Relaxed point defects in Ba7SrTi8O24 (I4mm)

Each is one defect in a periodic cell, named by the atoms that it adds and removes. Nearby atoms may have rearranged, and its site needn't be the most stable one. Unless it was free, the lattice is the bulk crystal's, which may come from another functional.

One interstitial F atom (Ba14FO48Sr2Ti16, charge +1), loosely relaxed in r2SCAN:
81
Lattice="3.9639 -3.9639 8.1763 -3.9639 3.9639 8.1763 -7.9278 -7.9278 0" pbc="T T T"
Ti -5.916 -5.913 2.088
Ti -1.955 -1.962 2.088
Sr -4.013 -3.846 3.846
O -5.905 -5.877 3.92
O -1.968 -2.007 3.943
Ba -7.897 -7.894 4.019
O -3.396 -4.949 5.891
O -5.914 -7.865 6.021
O -4.062 -6.216 6.015
O -7.945 -5.92 6.001
O -5.902 -3.959 5.995
O -3.86 -2.039 5.965
O 0.09 -1.869 5.996
O -1.979 0.037 6.007
Ti -1.83 -6.042 6.13
F -1.531 -3.805 6.06
Ti -5.934 -2.043 6.129
Ti -1.993 -1.817 6.137
Ti -6.073 -5.956 6.172
Ti -9.943 -5.852 6.153
Ti 1.963 -1.99 6.152
O -5.912 -9.884 8.013
O -9.903 -5.909 7.996
O -5.97 -5.908 8.026
O -1.935 -5.927 7.979
O -5.892 -1.972 7.976
O -1.95 -1.946 7.985
Ba -7.864 -0.014 8.133
Ba -3.953 -11.85 8.166
Ba -7.91 -7.909 8.151
Ba -3.953 -7.929 8.163
Ba -7.909 -3.922 8.161
Ba -3.948 -3.913 8.21
Ba 0.061 -3.934 8.174
Ba -3.957 0.017 8.161
O -3.943 -9.876 10.129
O -5.939 -7.905 10.123
O -1.93 -7.904 10.095
O -7.905 -5.938 10.114
O -3.928 -5.932 10.106
O 0.044 -5.939 10.097
O -9.878 -3.936 10.125
O -5.925 -3.942 10.14
O -1.939 -3.94 10.116
O 2.009 -3.947 10.147
O -7.89 -1.94 10.135
O -3.926 -1.944 10.13
O 0.028 -1.945 10.114
O -5.931 0.015 10.133
O -1.932 0.028 10.113
O -3.934 1.996 10.122
Ti -1.955 -5.925 10.213
Ti -5.933 -9.859 10.271
Ti -9.87 -5.931 10.255
Ti -5.948 -5.935 10.253
Ti -5.914 -1.953 10.294
Ti -1.929 -1.937 10.259
O -5.965 -9.844 12.112
O -5.943 -5.961 12.1
O -1.91 -5.957 12.073
O -9.84 -5.948 12.098
O -5.892 -1.959 12.128
O -1.907 -1.917 12.102
Ba -3.941 -7.895 12.201
Ba -7.914 -3.977 12.18
Ba -3.897 -3.972 12.199
Ba 0.015 -3.941 12.2
Ba -3.885 0.035 12.18
Sr -7.919 -7.889 12.266
O -5.933 -7.904 14.172
O -7.857 -5.927 14.166
O -3.881 -5.941 14.172
O -5.855 -3.965 14.18
O -1.902 -3.915 14.183
O -3.906 -1.963 14.175
O 0.033 -1.907 14.163
O -1.921 0.051 14.173
Ti -5.968 -5.941 14.321
Ti -1.927 -1.994 14.326
O -5.913 -5.928 16.169
O -1.937 -1.955 16.175

One interstitial F atom (Ba14FO48Sr2Ti16, atomic moments summing to 0.9 μB), relaxed in r2SCAN:
81
Lattice="3.9639 -3.9639 8.1763 -3.9639 3.9639 8.1763 -7.9278 -7.9278 0" pbc="T T T"
Ti -2.022 -2.042 2.026
Ti -5.987 -6.022 2.087
Sr -4.001 -3.882 3.797
O -2.131 -5.919 3.946
O -2.066 -2.026 3.882
O -5.909 -5.935 3.961
Ba -0.063 -0.042 4.024
O -3.982 -4.935 5.912
F -6.14 -7.997 5.963
O -4.084 -6.798 6.042
O -7.972 -5.98 5.987
O -6.166 -3.923 6.025
O -1.846 -3.92 6.014
O -4.021 -2.063 5.986
O -0.011 -1.977 5.974
O -2.037 -0.007 5.991
Ti -2.256 -5.952 6.093
Ti -5.843 -5.791 6.094
Ti 1.955 -2.17 6.119
Ti -2.018 -2.069 6.131
Ti -5.975 -2.018 6.148
Ti -2.003 1.942 6.133
O -5.929 -5.952 7.932
O -2.128 -5.952 7.934
O -5.999 -1.976 8.003
O -2.023 -1.991 7.998
O 1.942 -2.027 7.976
O -2.024 1.955 8.011
Ba -7.981 -3.99 8.104
Ba -0.078 -4.022 8.106
Ba -4 -0.034 8.106
Ba -0.028 -0.039 8.065
Ba -4.004 -8.036 8.228
Ba -4.01 -3.911 8.267
O -7.961 -5.995 10.039
O -6.002 -7.943 10.08
O -2.011 -7.921 10.123
O -4.017 -5.961 10.124
O -0.07 -5.952 10.071
O -9.94 -3.961 10.13
O -2.022 -3.952 10.13
O 1.935 -3.964 10.101
O -6.009 -3.941 10.121
O -7.981 -1.957 10.091
O -0.04 -1.977 10.099
O -6.026 0.008 10.102
O -1.999 -0.012 10.086
O -4.005 1.956 10.096
O -3.99 -9.944 10.16
Ti -6.007 -6.054 10.228
Ti 1.902 -2.056 10.241
O -4.023 -1.951 10.159
Ti -2.012 1.865 10.212
Ti -2.043 -6.001 10.257
Ti -6.028 -2.019 10.256
Ti -1.999 -2.019 10.259
O -6.035 -6.029 12.061
O -2.006 -5.989 12.095
Ba -7.967 -4.104 12.079
O -1.972 -1.959 12.095
O 1.891 -1.973 12.077
O -1.989 1.9 12.072
Ba -4.033 -7.966 12.224
Ba -4.034 -3.982 12.224
Ba -0.032 -4.001 12.225
Ba -4.023 -0.048 12.207
Sr -0.01 -0.083 12.302
O -8.009 -5.968 14.147
O -6.026 -7.945 14.156
O -4.025 -5.952 14.168
O -5.911 -4.03 14.158
O -2.004 -3.989 14.17
O -3.955 -2.013 14.171
O -0.04 -1.976 14.16
O -1.994 -0.036 14.16
Ti -5.974 -5.953 14.315
Ti -2.06 -2.067 14.316
O -6.002 -5.982 16.183
O -2.021 -2.007 16.188
Ba -4.052 -3.974 16.258
Ba -0.017 -0.053 16.297

One interstitial S atom (Ba14O48SSr2Ti16), loosely relaxed in r2SCAN:
81
Lattice="3.9639 -3.9639 8.1763 -3.9639 3.9639 8.1763 -7.9278 -7.9278 0" pbc="T T T"
Ti -6.086 -6.099 1.561
Ti -1.944 -1.936 2.009
S -5.651 -5.185 3.514
O -1.929 -1.953 3.885
Ba -0.065 -0.023 4.01
Sr -3.573 -3.688 4.17
O -6.003 -6.465 4.464
O -1.945 -3.945 6.004
O -3.901 -2.005 5.979
O 0.011 -1.993 6.011
O -1.981 -0.008 6.019
Ti -9.86 -5.91 6.135
O -7.981 -5.928 6.093
O -3.965 -5.899 6.095
Ti -1.94 -5.896 6.121
O -5.942 -3.998 6.117
Ti -5.944 -1.947 6.096
Ti -5.961 -9.844 6.165
O -5.943 -8.012 6.246
Ti -1.948 -1.913 6.187
Ti -5.853 -5.857 6.265
O -5.866 -1.956 7.947
O -1.95 -5.895 7.959
Ba -7.906 -3.965 8.047
O 1.98 -2.053 8.033
O -1.954 -1.954 8.03
O -2.007 1.99 7.998
Ba -7.924 -7.906 8.146
Ba -3.967 -7.884 8.096
Ba 0.012 -3.963 8.113
Ba -3.961 0.012 8.106
O -5.946 -5.955 8.158
Ba -3.913 -3.918 8.152
O -1.932 -7.835 9.85
O -7.813 -2.04 9.829
O -3.964 -9.933 9.988
O -9.906 -3.944 10.038
O -5.961 -7.941 10.13
O -7.934 -5.928 10.124
O -3.969 -5.943 10.14
O 0.03 -5.937 10.114
O -5.905 -3.977 10.121
O 1.991 -3.975 10.088
O -1.953 -3.935 10.121
O 0.02 -1.96 10.1
O -3.905 -1.949 10.108
O -5.948 0.021 10.097
O -1.937 0.032 10.134
O -3.947 1.99 10.076
Ti -1.908 -6.02 10.242
Ti -5.925 -5.882 10.161
Ti -2.008 -2.017 10.238
Ti -6.032 -1.911 10.186
Ti 1.914 -1.939 10.201
Ti -1.949 1.922 10.244
O -1.913 -6.034 12.095
O -9.891 -5.93 12.095
O -6.003 -5.945 12.134
O 1.966 -1.975 12.074
O -6.032 -1.909 12.069
O -1.932 -1.946 12.099
Ba -4.135 -7.857 12.194
Ba -7.905 -3.936 12.154
Ba -3.954 -3.945 12.175
Ba 0.016 -3.949 12.196
Ba -3.93 0.006 12.195
Sr -0.021 -0.001 12.225
O -6.014 -7.937 14.136
O -7.929 -5.981 14.126
O -3.945 -5.956 14.138
Ti -6.009 -5.9 14.118
O -5.971 -3.964 14.138
O -1.966 -3.996 14.132
O -3.977 -1.999 14.13
O -0.023 -1.984 14.139
O -1.958 -0.04 14.139
Ti -1.933 -1.939 14.252
O -5.951 -5.929 16.057
O -1.979 -1.987 16.143
Ba -3.927 -3.941 16.222
Ba -0.054 -0.055 16.194

One interstitial S atom (Ba14O48SSr2Ti16, charge +2), loosely relaxed in r2SCAN:
81
Lattice="3.9639 -3.9639 8.1763 -3.9639 3.9639 8.1763 -7.9278 -7.9278 0" pbc="T T T"
Ti -5.979 -5.98 2.03
Ti -1.947 -1.948 2.031
Sr -3.968 -3.961 3.317
O -5.92 -5.916 3.857
O -2.01 -2.006 3.857
Ba -7.927 -7.927 4.019
S -3.952 -3.964 5.885
O -5.935 -7.911 6.002
O -7.917 -5.933 5.999
O -3.967 -5.881 5.971
O -5.892 -3.964 5.977
O -2.055 -3.96 5.968
O -3.963 -2.046 5.969
O -0.019 -1.996 5.998
O -1.997 -0.011 6.001
Ti -5.911 -9.94 6.139
Ti -9.937 -5.915 6.14
Ti -6.021 -6.017 6.173
Ti -1.918 -6.014 6.152
Ti -6.008 -1.923 6.153
Ti -1.905 -1.901 6.173
O -5.963 -5.959 8.006
O -1.992 -5.934 7.985
O -5.94 -1.988 7.985
O -1.969 -1.966 8.004
O 1.975 -1.975 7.973
O -1.978 1.978 7.973
Ba -3.968 -7.915 8.146
Ba -7.917 -3.966 8.147
Ba -0.011 -3.96 8.145
Ba -3.961 -0.011 8.147
Ba 0.001 0 8.162
Ba -3.967 -3.963 8.563
O -1.979 -7.927 10.043
O -0.001 -5.95 10.04
O -7.932 -1.973 10.04
O -5.955 0.004 10.045
O -3.979 -9.907 10.091
O -5.974 -7.932 10.137
O -7.936 -5.969 10.132
O -9.91 -3.974 10.095
O 1.979 -3.95 10.094
O 0.003 -1.957 10.131
O -1.959 0.007 10.136
O -3.954 1.981 10.09
O -3.977 -5.988 10.185
O -5.99 -3.969 10.19
O -1.942 -3.953 10.188
O -3.96 -1.939 10.186
Ti -5.996 -5.998 10.307
Ti -1.979 -5.948 10.252
Ti -5.948 -1.979 10.257
Ti 1.972 -1.971 10.272
Ti -1.93 -1.932 10.306
Ti -1.969 1.97 10.272
O -6.003 -5.999 12.139
O -1.925 -6.004 12.08
O 1.96 -1.961 12.106
O -6.009 -1.919 12.085
O -1.928 -1.925 12.139
O -1.964 1.964 12.107
Ba -3.932 -7.937 12.199
Ba -3.962 -3.964 12.238
Ba 0.009 -3.995 12.198
Ba -7.94 -3.932 12.199
Ba -3.995 0.012 12.198
Sr 0.002 -0.001 12.26
O -5.974 -7.936 14.156
O -7.94 -5.973 14.152
O -3.96 -5.96 14.171
O -5.963 -3.956 14.174
O -1.969 -3.971 14.173
O -3.976 -1.964 14.17
O 0.007 -1.954 14.153
O -1.959 0.01 14.157
Ti -5.983 -5.988 14.3
Ti -1.937 -1.942 14.3
O -5.966 -5.962 16.136
O -1.966 -1.962 16.137
Ba -3.962 -3.963 16.24
Ba 0 0 16.313

One interstitial S atom (Ba14O48SSr2Ti16, charge +4), loosely relaxed in r2SCAN:
81
Lattice="3.9639 -3.9639 8.1763 -3.9639 3.9639 8.1763 -7.9278 -7.9278 0" pbc="T T T"
O -3.969 -5.582 1.77
O -5.585 -3.969 1.772
O -2.348 -3.959 1.772
O -3.958 -2.345 1.771
Ti -6.058 -6.059 2.044
Ti -1.869 -1.869 2.044
S -3.966 -3.965 2.248
O -5.893 -5.891 3.849
O -2.036 -2.035 3.85
Ba -3.976 -7.9 4.066
Ba -7.9 -3.975 4.067
Ba -0.027 -3.951 4.064
Ba -3.952 -0.027 4.066
Ba 0.001 0.001 4.088
Sr -3.965 -3.962 4.801
O -5.948 -7.925 6.018
O -7.926 -5.947 6.013
O -0.004 -1.98 6.013
O -1.981 -0.002 6.018
O -3.98 -5.967 6.083
O -5.967 -3.976 6.087
O -1.962 -3.949 6.087
O -3.952 -1.961 6.084
Ti 1.991 -1.99 6.15
Ti -5.978 -5.98 6.22
Ti -1.979 -5.947 6.153
Ti -5.946 -1.98 6.157
Ti -1.947 -1.949 6.22
Ti -1.988 1.989 6.15
O -1.97 -5.957 7.992
O -5.961 -1.967 7.995
O 1.996 -1.995 7.991
O -1.996 1.997 7.991
Ba -3.952 -7.94 8.08
O -5.962 -5.96 8.058
Ba -7.941 -3.952 8.08
Ba 0.014 -3.976 8.08
O -1.967 -1.965 8.058
Ba -3.976 0.014 8.08
Ba 0.001 0 8.104
Ba -3.964 -3.963 8.192
O -3.939 -9.861 10.097
O -5.963 -7.935 10.111
O -7.936 -5.964 10.11
O -3.928 -6.006 10.112
O -1.923 -3.999 10.113
O 1.933 -3.99 10.099
O -9.861 -3.938 10.098
O -6.006 -3.929 10.115
O 0.007 -1.965 10.109
O -4 -1.922 10.112
O -1.965 0.008 10.111
O -3.99 1.933 10.097
Ti -6.02 -6.02 10.247
Ti -2.076 -5.851 10.22
Ti -5.85 -2.078 10.22
Ti -1.906 -1.908 10.247
Ti 1.929 -1.928 10.26
Ti -1.929 1.929 10.26
O -1.894 -6.034 12.033
O -6.038 -1.89 12.034
O -5.986 -5.984 12.064
O 1.969 -1.968 12.069
O -1.944 -1.942 12.064
O -1.971 1.971 12.07
Ba -3.964 -3.963 12.193
Sr 0 0 12.304
O -5.975 -7.937 14.126
O -7.939 -5.974 14.121
O -3.955 -5.97 14.103
O -5.973 -3.954 14.107
O -1.957 -3.972 14.106
O -3.975 -1.956 14.102
O 0.009 -1.953 14.121
O -1.955 0.011 14.125
Ti -5.99 -5.992 14.27
Ti -1.935 -1.936 14.269
Ba -3.966 -3.962 15.805
O -5.963 -5.961 16.113
O -1.966 -1.965 16.112
Ba 0 0 16.265

One interstitial S atom (Ba14O48SSr2Ti16, charge +1, atomic moments summing to 0.8 μB), loosely relaxed in r2SCAN:
81
Lattice="3.9639 -3.9639 8.1763 -3.9639 3.9639 8.1763 -7.9278 -7.9278 0" pbc="T T T"
Ti -6.068 -6.248 1.525
Ti -1.934 -1.926 2.029
S -5.615 -4.923 3.215
O -1.924 -1.946 3.902
Ba -0.008 -0.01 4.027
O -6.007 -6.133 4.275
Sr -3.557 -3.689 4.273
O -5.92 -4.001 6.034
O -1.936 -3.956 6.044
O -3.916 -1.991 6.006
O 0.016 -1.978 6.017
O -1.973 -0.013 6.018
Ti -5.926 -9.855 6.142
O -5.921 -7.971 6.089
Ti -9.862 -5.912 6.148
O -7.967 -5.949 6.064
O -3.964 -5.909 6.059
Ti -5.929 -1.94 6.104
Ti -5.85 -5.867 6.214
Ti -1.934 -5.895 6.157
Ti -1.918 -1.892 6.202
O -1.961 -5.918 7.992
Ba -7.873 -3.994 8.035
O -5.911 -1.976 7.955
O -1.949 -1.951 8.041
O 2.004 -2.007 8
O -1.999 1.965 7.999
Ba -7.896 -7.909 8.134
Ba -3.964 -7.896 8.107
O -5.929 -5.942 8.127
Ba 0.025 -3.952 8.117
Ba -3.973 0.006 8.115
Ba -3.93 -3.913 8.156
O -1.975 -7.808 9.929
O -7.878 -2.113 9.887
O -3.92 -9.97 10.024
O -9.911 -4.06 10.036
O -5.937 -7.956 10.129
O -7.935 -5.978 10.123
O 0.012 -5.933 10.13
O -5.932 -3.993 10.132
O 2.001 -3.984 10.083
O -1.962 -3.941 10.116
O -3.932 -1.965 10.12
O 0.03 -1.973 10.112
O -5.996 -0.012 10.114
O -1.947 -0.015 10.118
O -3.97 1.942 10.081
Ti -5.907 -5.88 10.163
O -3.983 -5.936 10.15
Ti -2.008 -1.973 10.248
Ti -6.029 -1.91 10.22
Ti 1.92 -1.934 10.223
Ti -1.929 1.888 10.235
Ti -1.902 -5.881 10.269
O -6.004 -5.96 12.14
O -1.932 -5.973 12.102
O -1.945 -1.954 12.101
O 1.981 -1.98 12.078
O -6.036 -1.918 12.081
O -1.961 1.956 12.088
Ba -4.129 -7.866 12.244
Ba -7.933 -3.941 12.168
Ba -3.968 -3.932 12.19
Ba 0.034 -3.936 12.217
Ba -3.939 0.012 12.21
Sr -0.014 0.001 12.243
O -6.014 -7.961 14.139
O -7.935 -5.991 14.121
O -3.971 -5.965 14.147
Ti -5.986 -5.89 14.118
O -1.983 -4.001 14.147
O -3.989 -2.008 14.147
O -0.033 -1.998 14.147
O -1.973 -0.04 14.148
O -5.982 -3.982 14.155
Ti -1.942 -1.949 14.27
O -5.966 -5.972 16.068
O -1.997 -1.999 16.151
Ba -0.068 -0.078 16.188
Ba -3.941 -3.951 16.253

One interstitial S atom (Ba14O48SSr2Ti16, charge +3, atomic moments summing to 0.8 μB), loosely relaxed in r2SCAN:
81
Lattice="3.9639 -3.9639 8.1763 -3.9639 3.9639 8.1763 -7.9278 -7.9278 0" pbc="T T T"
O -3.968 -5.739 1.828
O -5.742 -3.967 1.831
O -2.189 -3.958 1.83
O -3.96 -2.187 1.827
Ti -6.042 -6.042 2.069
S -3.962 -3.963 2.148
Ti -1.885 -1.885 2.068
O -5.912 -5.91 3.885
O -2.016 -2.015 3.885
Ba 0 0 4.077
Sr -3.965 -3.964 4.722
O -5.946 -7.927 6.016
O -7.93 -5.944 6.012
O 0 -1.982 6.012
O -1.984 0.003 6.017
O -3.982 -5.955 6.059
Ti -1.98 -5.949 6.137
O -5.956 -3.976 6.062
O -1.973 -3.945 6.061
Ti -5.946 -1.982 6.141
O -3.95 -1.971 6.058
Ti -5.971 -5.975 6.2
Ti -1.954 -1.958 6.199
Ti 1.988 -1.989 6.15
Ti -1.985 1.984 6.152
O -5.961 -5.958 8.042
O -1.976 -5.951 7.978
O -5.954 -1.973 7.98
O -1.969 -1.967 8.042
O 1.995 -1.995 7.992
O -1.996 1.996 7.993
Ba -3.944 -7.937 8.092
Ba 0.009 -3.984 8.092
Ba -7.937 -3.944 8.092
Ba -3.983 0.009 8.092
Ba 0.001 -0.001 8.107
Ba -3.964 -3.964 8.177
O -3.945 -9.876 10.103
O -5.963 -7.934 10.107
O -7.936 -5.963 10.105
O -3.944 -5.982 10.112
O -1.947 -3.983 10.115
O 1.949 -3.981 10.105
O -9.877 -3.944 10.105
O -5.982 -3.942 10.116
O 0.007 -1.965 10.105
O -3.986 -1.945 10.113
O -1.966 0.008 10.108
O -3.984 1.948 10.102
Ti -6.004 -6.006 10.242
Ti -2.062 -5.866 10.231
Ti -5.866 -2.063 10.232
Ti -1.922 -1.924 10.242
Ti 1.936 -1.937 10.26
Ti -1.934 1.935 10.26
O -5.989 -5.987 12.065
O -1.916 -6.011 12.054
O 1.964 -1.963 12.076
O -6.015 -1.912 12.056
O -1.94 -1.938 12.065
O -1.966 1.966 12.076
Ba -3.941 -7.937 12.229
Ba -3.964 -3.963 12.195
Ba 0.009 -3.987 12.229
Ba -7.936 -3.941 12.229
Ba -3.987 0.009 12.228
Sr 0 -0.001 12.292
O -5.975 -7.936 14.126
O -7.938 -5.974 14.121
O -3.955 -5.975 14.102
O -5.979 -3.951 14.107
O -1.951 -3.97 14.106
O 0.009 -1.952 14.122
O -3.975 -1.949 14.103
O -1.955 0.011 14.126
Ti -5.995 -6 14.271
Ti -1.929 -1.934 14.272
Ba -3.965 -3.964 15.808
O -5.964 -5.962 16.11
O -1.964 -1.963 16.11
Ba 0.001 0 16.282

One interstitial Co atom (Ba14CoO48Sr2Ti16, charge +3, atomic moments summing to 2 μB), loosely relaxed in r2SCAN:
81
Lattice="3.9639 -3.9639 8.1763 -3.9639 3.9639 8.1763 -7.9278 -7.9278 0" pbc="T T T"
Ti -5.975 -5.977 2.038
Ti -1.949 -1.952 2.037
Sr -3.965 -3.962 3.39
O -5.923 -5.92 3.871
O -2.008 -2.005 3.87
Ba -0.001 0.001 4.01
O -3.982 -5.785 5.945
O -5.787 -3.979 5.945
Co -3.966 -3.963 5.909
O -2.146 -3.948 5.947
O -3.951 -2.142 5.941
O -5.921 -7.91 5.999
O -7.913 -5.918 5.997
O -0.019 -2.009 5.997
O -2.011 -0.015 5.999
Ti -5.905 -9.949 6.14
Ti -1.908 -6.021 6.141
Ti -6.02 -1.905 6.139
Ti -2.018 2.02 6.141
Ti -6.039 -6.039 6.156
Ti -1.889 -1.889 6.156
O -5.948 -5.944 7.984
O -2.014 -5.915 7.97
O -5.918 -2.009 7.967
O -1.985 -1.981 7.984
O 1.975 -1.974 7.968
O -1.977 1.978 7.967
Ba -3.97 -7.92 8.154
Ba -7.921 -3.968 8.153
Ba -0.008 -3.957 8.152
Ba -3.958 -0.007 8.153
Ba 0 0.001 8.167
Ba -3.965 -3.963 8.546
O -3.975 -9.904 10.094
O -5.971 -7.926 10.137
O -1.974 -7.923 10.056
O -7.93 -5.967 10.132
O -0.006 -5.956 10.052
O -9.906 -3.971 10.098
O 1.976 -3.953 10.097
O -7.928 -1.969 10.052
O -0.002 -1.959 10.131
O -5.958 0 10.054
O -1.961 0.002 10.136
O -3.957 1.978 10.094
O -3.973 -5.971 10.169
O -5.974 -3.967 10.173
O -1.959 -3.956 10.173
O -3.962 -1.955 10.17
Ti -5.989 -5.991 10.31
Ti -1.98 -5.947 10.257
Ti -5.946 -1.98 10.259
Ti 1.971 -1.97 10.272
Ti -1.936 -1.938 10.309
Ti -1.967 1.968 10.273
O -5.994 -5.99 12.141
O -1.928 -6.001 12.092
O 1.958 -1.959 12.106
O -6.007 -1.921 12.092
O -1.937 -1.934 12.141
O -1.961 1.962 12.107
Ba -3.94 -7.938 12.188
Ba -3.965 -3.963 12.222
Ba 0.01 -3.987 12.188
Ba -7.939 -3.939 12.189
Ba -3.989 0.011 12.189
Sr 0.001 0 12.245
O -5.975 -7.932 14.157
O -7.935 -5.974 14.155
O -3.941 -5.979 14.173
O -1.951 -3.987 14.174
O -5.981 -3.938 14.175
O 0.003 -1.952 14.155
O -3.992 -1.948 14.173
O -1.957 0.006 14.158
Ti -5.998 -5.999 14.304
Ti -1.926 -1.928 14.304
O -5.961 -5.957 16.137
O -1.97 -1.967 16.137
Ba -3.965 -3.962 16.259
Ba 0 0.001 16.327

One interstitial Co atom (Ba14CoO48Sr2Ti16, charge +1), loosely relaxed in r2SCAN:
81
Lattice="3.9639 -3.9639 8.1763 -3.9639 3.9639 8.1763 -7.9278 -7.9278 0" pbc="T T T"
Ti -5.974 -5.999 2.028
Ti -1.958 -1.989 2.032
Sr -3.964 -3.994 3.47
O -5.918 -5.926 3.862
O -2.011 -2.02 3.869
Ba 0.004 -0.016 4.033
O -5.927 -7.911 6.001
O -7.919 -5.937 5.997
O -3.979 -5.854 5.954
O -5.895 -3.975 5.963
O -2.052 -3.954 5.963
Co -3.976 -3.924 5.954
O -3.957 -2.009 5.966
O -0.014 -1.997 5.996
O -1.988 -0.006 5.999
Ti -1.977 -5.975 6.133
Ti -5.938 -2.011 6.126
Ti -1.96 -1.986 6.15
Ti 2.003 -2.036 6.133
Ti -1.995 1.962 6.136
Ti -5.966 -5.993 6.153
O -5.942 -5.952 8.003
O -2.01 -5.93 7.987
O -5.921 -2.017 7.979
O -1.987 -1.997 7.998
O 1.977 -1.99 7.98
O -1.98 1.967 7.98
Ba -3.966 -7.938 8.128
Ba -7.919 -3.983 8.13
Ba -0.008 -3.983 8.129
Ba -3.962 -0.026 8.132
Ba 0.002 -0.019 8.121
Ba -3.962 -3.987 8.504
O -7.925 -1.98 10.044
O -3.972 -9.911 10.089
O -5.971 -7.933 10.121
O -1.97 -7.93 10.054
O -7.931 -5.972 10.113
O -0.001 -5.966 10.056
O -9.905 -3.975 10.092
O 1.977 -3.958 10.097
O 0.003 -1.964 10.113
O -5.953 -0.001 10.053
O -1.957 0 10.116
O -3.957 1.972 10.094
O -3.969 -5.99 10.173
Ti -1.975 -5.984 10.245
O -5.977 -3.968 10.17
O -1.947 -3.958 10.174
Ti -5.957 -2.007 10.242
O -3.955 -1.956 10.165
Ti -5.992 -6.021 10.284
Ti -1.944 -1.967 10.287
Ti 1.965 -2.001 10.253
Ti -1.969 1.938 10.256
O -6 -6.005 12.123
O -1.925 -6.014 12.086
O 1.955 -1.967 12.092
O -6.006 -1.931 12.078
O -1.93 -1.935 12.123
O -1.96 1.947 12.094
Ba -3.946 -7.954 12.2
Ba -7.939 -3.962 12.202
Ba -3.966 -3.979 12.24
Ba 0.007 -3.997 12.2
Ba -3.982 -0.009 12.203
Sr 0 -0.024 12.277
O -5.976 -7.937 14.155
O -7.939 -5.98 14.151
O -3.965 -5.966 14.168
O -1.974 -3.965 14.171
O -5.978 -3.945 14.172
O -3.985 -1.964 14.169
O 0.003 -1.959 14.152
O -1.957 0.004 14.156
Ti -5.96 -6.003 14.295
Ti -1.955 -1.996 14.299
O -5.964 -5.97 16.146
O -1.971 -1.978 16.147
Ba -3.965 -3.981 16.234
Ba -0.001 -0.022 16.303

One interstitial Co atom (Ba14CoO48Sr2Ti16, charge +2, atomic moments summing to 1 μB), loosely relaxed in r2SCAN:
81
Lattice="3.9639 -3.9639 8.1763 -3.9639 3.9639 8.1763 -7.9278 -7.9278 0" pbc="T T T"
Ti -5.97 -5.976 2.034
Ti -1.953 -1.953 2.033
Sr -3.963 -3.962 3.404
O -5.918 -5.918 3.864
O -2.012 -2.007 3.863
Ba 0.001 0 4.027
Co -3.968 -3.963 5.924
O -5.936 -7.915 6.001
O -7.911 -5.923 5.997
O -3.978 -5.87 5.962
O -5.813 -3.973 5.962
O -2.124 -3.953 5.963
O -3.956 -2.056 5.96
O -0.024 -2.004 5.998
O -1.997 -0.01 6.001
Ti -1.956 -5.997 6.141
Ti -9.929 -5.917 6.138
Ti 2.006 -2.012 6.138
Ti -5.971 -1.929 6.138
Ti -5.988 -6.013 6.162
Ti -1.939 -1.915 6.162
O -9.904 -5.948 7.973
O -5.945 -5.943 7.998
O -2.012 -5.919 7.981
O -5.92 -2.005 7.977
O -1.988 -1.982 7.998
O 1.974 -1.977 7.973
Ba -3.968 -7.923 8.144
Ba -7.918 -3.966 8.141
Ba -0.01 -3.959 8.14
Ba -3.96 -0.003 8.143
Ba 0 0 8.145
Ba -3.964 -3.964 8.533
O -0.006 -5.954 10.047
O -7.929 -1.971 10.046
O -3.976 -9.906 10.093
O -5.971 -7.928 10.131
O -1.974 -7.924 10.053
O -7.931 -5.969 10.126
O -9.906 -3.973 10.096
O 1.974 -3.951 10.096
O -0.002 -1.955 10.126
O -5.958 0.002 10.051
O -1.962 0.004 10.13
O -3.957 1.98 10.093
O -3.974 -5.976 10.171
Ti -1.976 -5.95 10.249
O -5.978 -3.968 10.174
O -1.954 -3.954 10.173
O -3.962 -1.949 10.171
Ti -5.956 -9.898 10.266
Ti -5.987 -5.993 10.301
Ti -5.948 -1.979 10.251
Ti -1.936 -1.937 10.301
Ti -1.967 1.968 10.268
O -5.968 -9.885 12.102
O -5.996 -5.994 12.135
O -1.925 -6.001 12.082
O -6.009 -1.921 12.083
O -1.936 -1.929 12.135
O -1.963 1.96 12.103
Ba -3.933 -7.936 12.202
Ba -3.964 -3.963 12.233
Ba 0.009 -3.985 12.198
Ba -7.938 -3.941 12.2
Ba -3.995 0.009 12.203
Sr 0.001 0 12.259
O -5.974 -7.932 14.156
O -7.936 -5.975 14.154
O -3.943 -5.971 14.171
O -1.966 -3.978 14.174
O -5.967 -3.947 14.175
O -3.992 -1.954 14.172
O 0.003 -1.952 14.154
O -1.959 0.006 14.157
Ti -5.98 -5.989 14.3
Ti -1.943 -1.939 14.299
O -5.961 -5.959 16.14
O -1.971 -1.965 16.14
Ba -3.964 -3.963 16.244
Ba 0 0 16.314
